Relaxed crystal structures

Cr2VO5 (P-1), relaxed in r2SCAN+U:
{"group": "P-1", "cell": {"a": 5.53, "b": 5.019, "c": 6.962, "alpha": 90.82, "beta": 109.3, "gamma": 62.94}, "sites": [["Cr", "1a", 0, 0, 0], ["Cr", "1b", 0, 0, 0.5], ["V", "2i", 0.2705, 0.3686, 0.2186], ["Cr", "2i", 0.752, 0.6238, 0.2845], ["O", "2i", 0.1735, 0.2562, 0.9535], ["O", "2i", 0.841, 0.4222, 0.5619], ["O", "2i", 0.3764, 0.6449, 0.1577], ["O", "2i", 0.6167, 0.0375, 0.3408], ["O", "2i", 0.0041, 0.1966, 0.2537]]}
